Relaxed structures: Cu3CSe

In Cu3CSe, every Se atom was replaced by S or Te. Each began in the structure of Cu3CSe, and the atoms and the lattice relaxed within its symmetry.

Cu3CSe (Pmmm), unstable to distortion according to a learned potential, relaxed in PBE (GPAW):
{"group": "Pmmm", "cell": {"a": 2.791, "b": 3.845, "c": 6.531}, "sites": [["C", "1c", 0, 0, 0.5], ["Cu", "1g", 0, 0.5, 0.5], ["Cu", "2s", 0.5, 0, 0.2781], ["Se", "1f", 0.5, 0.5, 0]]}

Cu3CTe (Pmmm), held on the lattice of Cu3CSe, relaxed in PBE (GPAW):
{"group": "Pmmm", "cell": {"a": 2.791, "b": 3.845, "c": 6.531}, "sites": [["C", "1c", 0, 0, 0.5], ["Cu", "1g", 0, 0.5, 0.5], ["Cu", "2s", 0.5, 0, 0.2857], ["Te", "1f", 0.5, 0.5, 0]]}
